Relaxed structures from a DFT study of the aqueous oxidation of the Si-Si bond of Si(OH)F-Si on an edge of a ten-atom cage cut from silicon and capped with H, as on a (100) face (a cluster model of silicon) by H2O2; 3 further explicit waters, multistep oxidation

They can include metastable forms and fragments. Learned potentials proposed many of the starting structures.

The reactants' complex (1 F, 23 H, 6 O and 10 Si atoms, singlet), relaxed in B3LYP-D4 in a continuum of water:
40
pbc="F F F"
O -1.886 0.322 -0.199
Si -0.508 0.981 -0.816
F -0.983 2.184 -1.824
Si 0.819 1.912 0.887
Si 2.761 2.815 -0.073
Si 3.913 1.144 -1.254
Si 4.472 -0.592 0.225
Si 2.522 -1.52 1.146
Si 1.362 0.143 2.331
Si 1.194 -2.37 -0.594
Si 0.615 -0.646 -2.082
Si 2.565 0.3 -2.982
O -5.725 -0.843 0.797
O -4.623 -1.302 1.606
O -2.987 -2.24 -0.297
O -4.551 0.882 -0.916
O -2.804 0.688 2.195
H -2.171 0.512 0.757
H 0.039 2.959 1.607
H 3.637 3.366 0.997
H 2.393 3.93 -0.989
H 5.156 1.725 -1.84
H 5.341 -0.062 1.312
H 5.233 -1.646 -0.501
H 2.883 -2.629 2.076
H 2.212 0.643 3.447
H 0.111 -0.415 2.917
H -0.036 -2.998 -0.039
H 1.957 -3.418 -1.326
H -0.281 -1.158 -3.158
H 2.206 1.393 -3.928
H 3.318 -0.737 -3.739
H -5.308 -0.153 0.205
H -4.043 -1.786 0.95
H -2.325 -2.899 -0.036
H -2.49 -1.395 -0.363
H -4.691 1.817 -0.699
H -3.589 0.737 -0.789
H -3.516 0.007 2.119
H -2.193 0.349 2.869

The products' complex (1 F, 23 H, 6 O and 10 Si atoms, singlet), relaxed in B3LYP-D4 in a continuum of water:
40
pbc="F F F"
O 0.184 1.344 2.499
Si 1.047 1.58 1.139
F 2.076 2.809 1.419
Si -0.248 2.079 -0.733
Si -1.762 0.317 -1.064
Si -0.706 -1.64 -1.818
Si 0.459 -1.145 -3.796
Si 2.138 0.436 -3.355
Si 1.14 2.422 -2.596
Si 3.659 -0.464 -1.807
Si 2.573 -1.084 0.182
Si 0.805 -2.564 -0.277
O 1.989 0.283 0.921
O -0.037 -1.199 3.568
O -3.916 0.3 2.783
O -2.427 -1.967 2.492
O -2.188 2.378 2.776
H 0.108 -0.299 3.197
H -1.003 3.329 -0.433
H -2.749 0.731 -2.1
H -2.501 0.06 0.2
H -1.766 -2.65 -2.107
H -0.483 -0.604 -4.815
H 1.07 -2.387 -4.347
H 2.87 0.747 -4.618
H 2.184 3.427 -2.251
H 0.314 2.98 -3.702
H 4.741 0.518 -1.515
H 4.28 -1.681 -2.403
H 3.535 -1.708 1.13
H 0.106 -2.957 0.976
H 1.394 -3.79 -0.887
H -0.729 1.771 2.604
H 0.713 -1.726 3.251
H -4.385 0.211 3.626
H -3.397 -0.54 2.683
H -2.289 -2.148 1.55
H -1.53 -1.733 2.842
H -2.423 2.935 2.018
H -2.845 1.631 2.768

An intermediate (1 F, 23 H, 6 O and 10 Si atoms, singlet), relaxed in B3LYP-D4 in a continuum of water:
40
pbc="F F F"
O 2.911 0.866 0.857
Si 1.347 0.175 0.833
F 1.974 -1.274 1.576
Si -0.161 0.605 2.594
Si -2.084 1.664 1.767
Si -3.046 0.381 0.049
Si -3.668 -1.696 0.948
Si -1.764 -2.797 1.772
Si -0.835 -1.466 3.471
Si -0.298 -3.136 -0.033
Si 0.366 -1.072 -0.93
Si -1.563 -0.005 -1.732
O 0.823 1.683 -0.127
O 1.154 2.928 0.558
O 4.179 1.621 -1.434
O 1.219 0.737 -4.381
O 1.877 2.226 -2.363
H 3.536 0.385 1.42
H 0.423 1.423 3.7
H -3.107 1.805 2.844
H -1.789 3.036 1.27
H -4.266 1.074 -0.464
H -4.658 -1.499 2.046
H -4.325 -2.529 -0.1
H -2.171 -4.12 2.334
H -1.876 -1.295 4.527
H 0.31 -2.179 4.105
H 0.881 -3.937 0.401
H -1.021 -3.945 -1.058
H 1.314 -1.312 -2.062
H -1.243 1.278 -2.416
H -2.264 -0.866 -2.73
H 2.85 1.997 -2.123
H 2.104 2.8 0.755
H 3.802 1.297 -0.575
H 4.591 0.845 -1.845
H 1.223 -0.204 -4.139
H 0.314 0.911 -4.686
H 1.356 1.972 -1.5
H 1.587 1.623 -3.13
